Relaxed surfaces of TaCoSi (Pnma)

Miller indices refer to the conventional cell with roughly a = 6.2 Å, b = 3.7 Å, c = 7.0 Å. A slab's termination, or an adsorbate's site, needn't be the most stable one. Unless it was free, the lattice is the bulk crystal's, which may come from another functional.

A (210) slab with H added as an adsorbate (Co16HSi16Ta16), relaxed in RPBE with the first 24 atoms held:
49
Lattice="7.0746 0 0 0 9.6491 0 0 0 23.4682" pbc="T T F"
Si 0.858 0.373 6.137
Si 2.679 5.197 6.137
Ta 2.192 2.662 6.595
Ta 1.345 7.487 6.595
Co 0.485 4.705 6.917
Co 3.052 9.529 6.917
Co 6.678 2.149 7.055
Co 3.934 6.973 7.055
Si 4.433 1.651 7.384
Si 6.179 6.475 7.384
Ta 4.835 4.235 7.459
Ta 5.777 9.06 7.459
Si 0.799 3.225 8.666
Si 2.739 8.049 8.666
Ta 1.269 0.611 8.807
Ta 2.269 5.435 8.807
Co 3.084 2.65 9.174
Co 0.453 7.474 9.174
Co 4.014 0.158 9.367
Co 6.598 4.982 9.367
Ta 5.755 2.142 9.745
Ta 4.857 6.967 9.745
Si 4.356 4.391 10.019
Si 6.256 9.216 10.019
Si 2.717 1.209 10.948
Si 0.818 6.035 10.955
Ta 1.319 3.464 11.227
Ta 2.23 8.281 11.222
Co 0.479 0.622 11.602
Co 3.07 5.454 11.606
Co 3.984 2.95 11.783
Co 6.634 7.778 11.795
Ta 4.804 0.161 12.165
Ta 5.795 4.982 12.156
Si 6.272 2.376 12.299
Si 4.352 7.205 12.31
Ta 2.251 1.379 13.509
Ta 1.291 6.205 13.523
Si 2.653 3.961 13.575
Si 0.913 8.794 13.571
Co 0.405 3.46 13.9
Co 3.155 8.267 13.96
Co 6.594 0.904 14.051
Co 4.011 5.746 14.092
Ta 4.888 2.939 14.374
Ta 5.765 7.772 14.367
Si 4.406 0.412 14.831
Si 6.215 5.232 14.821
H 2.822 6.793 14.796

A (112) slab with H added as an adsorbate (Co16HSi16Ta16), relaxed in RPBE with the first 24 atoms held:
49
Lattice="7.2504 0 0 -3.523 9.4977 0 0 0 23.2255" pbc="T T F"
Si 2.059 2.1 6.226
Si -0.781 4.543 6.163
Co 0.542 6.417 6.44
Ta 4.062 3.757 6.69
Ta 2.497 8.559 6.835
Co 1.39 0.032 6.874
Co 4.13 1.163 6.929
Ta -0.519 2.051 7.127
Si 2.716 5.97 7.104
Si -0.1 8.492 7.107
Ta -2.039 6.673 7.213
Co 1.311 4.061 7.261
Co -1.12 4.357 8.544
Si 0.165 0.049 8.743
Si 4.75 2.51 8.778
Ta 2.228 1.712 8.907
Ta 0.696 6.451 8.86
Co 3.44 7.317 9.119
Co -1.327 8.475 9.185
Ta 3.355 4.652 9.401
Ta 1.322 9.383 9.353
Si 0.867 3.883 9.597
Co -0.505 2.032 9.788
Si -1.817 6.295 9.785
Co 4.232 2.2 10.937
Si 2.024 7.432 10.953
Si 2.858 0.35 11.127
Ta -3.155 9.074 11.319
Ta -1.127 4.338 11.362
Co 1.539 5.243 11.537
Co 4.014 6.402 11.611
Ta 1.497 2.523 11.828
Si 6.232 1.719 11.945
Ta -0.485 7.277 11.857
Si 3.563 4.174 11.984
Co 1.322 9.379 12.175
Co 2.412 0.173 13.464
Ta 2.252 7.038 13.541
Ta 4.257 2.178 13.593
Si 0.294 5.224 13.572
Si -2.505 7.772 13.603
Co -0.425 3.064 13.802
Co 2.338 4.189 13.867
Ta 4.961 5.188 13.895
Ta 6.909 0.47 14.034
Co -0.34 7.299 14.273
Si 1.652 2.123 14.494
Si 0.974 9.176 14.546
H 3.076 5.492 14.695

A (112) slab with H added as an adsorbate (Co16HSi16Ta16), relaxed in RPBE with the first 24 atoms held:
49
Lattice="7.2504 0 0 -3.523 9.4977 0 0 0 23.2255" pbc="T T F"
Si 2.059 2.1 6.226
Si -0.781 4.543 6.163
Co 0.542 6.417 6.44
Ta 4.062 3.757 6.69
Ta 2.497 8.559 6.835
Co 1.39 0.032 6.874
Co 4.13 1.163 6.929
Ta -0.519 2.051 7.127
Si 2.716 5.97 7.104
Si -0.1 8.492 7.107
Ta -2.039 6.673 7.213
Co 1.311 4.061 7.261
Co -1.12 4.357 8.544
Si 0.165 0.049 8.743
Si 4.75 2.51 8.778
Ta 2.228 1.712 8.907
Ta 0.696 6.451 8.86
Co 3.44 7.317 9.119
Co -1.327 8.475 9.185
Ta 3.355 4.652 9.401
Ta 1.322 9.383 9.353
Si 0.867 3.883 9.597
Co -0.505 2.032 9.788
Si -1.817 6.295 9.785
Co 4.232 2.2 10.947
Si 2.021 7.434 10.938
Si 2.864 0.343 11.119
Ta -3.152 9.077 11.32
Ta -1.128 4.334 11.369
Co 1.533 5.256 11.54
Co 4.012 6.413 11.601
Ta 1.503 2.512 11.809
Ta -0.491 7.276 11.859
Si 6.223 1.717 11.953
Si 3.55 4.192 11.987
Co 1.33 9.364 12.176
Co 2.426 0.153 13.437
Ta 2.245 7.059 13.508
Ta 4.266 2.243 13.64
Si 0.305 5.233 13.603
Si -2.513 7.767 13.611
Co -0.332 3.041 13.785
Co 2.299 4.186 13.882
Ta 4.982 5.192 13.885
Ta 6.887 0.46 14.036
Co -0.345 7.302 14.281
Si 1.67 2.063 14.454
Si 0.963 9.192 14.549
H 3.924 3.838 14.834
